Relaxed structures: In0.3125Ga0.6875As0.25Sb0.75/Al0.75Ga0.25Sb on GaSb(001)

Each layer is strained to the substrate's lattice, and an alloy is one quasirandom cell.

A superlattice of the two layers (Al19As6Ga20In9Sb42), relaxed in r2SCAN:
96
Lattice="8.6394 0 0 0 8.6394 0 0 0 37.0229" pbc="T T T"
Ga 4.36 4.341 0.67
Ga 8.596 4.345 0.664
Ga 4.341 8.604 0.777
In 8.613 8.612 0.807
Sb 2.155 4.33 2.1
As 2.275 8.627 2.14
As 6.362 8.537 2.249
Sb 6.48 4.419 2.259
In 2.215 2.072 3.713
In 2.182 6.568 3.748
In 6.437 2.041 3.773
Ga 6.437 6.611 3.8
Sb 0.034 2.012 5.406
Sb 8.568 6.629 5.38
Sb 4.298 2.133 5.53
Sb 4.373 6.521 5.452
Ga 4.329 4.344 6.939
In 8.626 4.314 6.938
Ga 0.1 0.01 7.084
Ga 4.238 8.629 7.053
As 2.192 0.009 8.493
Sb 6.467 0.015 8.499
Sb 2.267 4.317 8.543
Sb 6.367 4.297 8.568
Ga 2.202 6.6 9.906
Ga 2.28 2.048 9.998
Ga 6.447 6.504 9.994
Ga 6.34 2.123 10.074
Sb 8.635 2.176 11.412
Sb 0.025 6.459 11.392
As 4.31 2.074 11.522
Sb 4.301 6.532 11.503
Ga 4.308 4.215 12.829
Ga 0.006 4.325 12.895
Ga 4.327 0.061 13.058
In 8.615 8.629 13.134
Sb 2.176 4.295 14.361
Sb 6.458 4.385 14.385
As 2.274 0.027 14.461
As 6.353 8.575 14.539
In 6.455 2.107 16.024
In 2.206 6.55 15.995
Ga 6.414 6.546 15.965
In 2.187 2.095 16.052
Sb 8.535 6.512 17.571
Sb 8.632 2.134 17.739
Sb 4.41 6.486 17.681
Sb 4.331 2.166 17.796
Ga 4.341 4.355 19.242
Al 8.618 4.364 19.159
Al 8.614 8.599 19.225
Al 4.344 8.617 19.261
Sb 2.149 4.357 20.724
Sb 6.493 4.334 20.769
Sb 2.152 8.609 20.758
Sb 6.487 8.63 20.81
Al 2.159 2.171 22.261
Al 6.484 2.172 22.316
Al 2.16 6.473 22.329
Al 6.481 6.471 22.339
Sb 0.016 2.167 23.837
Sb 4.308 2.166 23.84
Sb 0.001 6.475 23.871
Sb 4.32 6.475 23.875
Al 0.003 0.012 25.389
Ga 4.32 0.009 25.387
Al 0.004 4.31 25.398
Ga 4.319 4.312 25.394
Sb 2.17 0.002 26.925
Sb 6.472 0.011 26.928
Sb 2.17 4.318 26.927
Sb 6.472 4.31 26.93
Al 2.165 2.162 28.464
Ga 6.47 2.162 28.466
Al 2.167 6.478 28.465
Al 6.473 6.479 28.47
Sb 4.323 2.161 30.004
Sb 8.633 2.163 29.997
Sb 0.005 6.475 30.01
Sb 4.317 6.479 30.018
Al 0.006 0.006 31.543
Ga 4.319 4.313 31.53
Al 4.317 0.007 31.554
Al 0.003 4.312 31.559
Sb 2.16 0.018 33.106
Sb 6.483 0.004 33.079
Sb 2.187 4.302 33.094
Sb 6.455 4.314 33.075
Al 6.461 2.157 34.626
Al 2.184 6.476 34.621
Al 6.46 6.481 34.607
Al 2.184 2.163 34.686
Sb 8.633 6.425 36.103
Sb 4.355 2.129 36.242
Sb 8.611 2.214 36.16
Sb 4.332 6.501 36.183
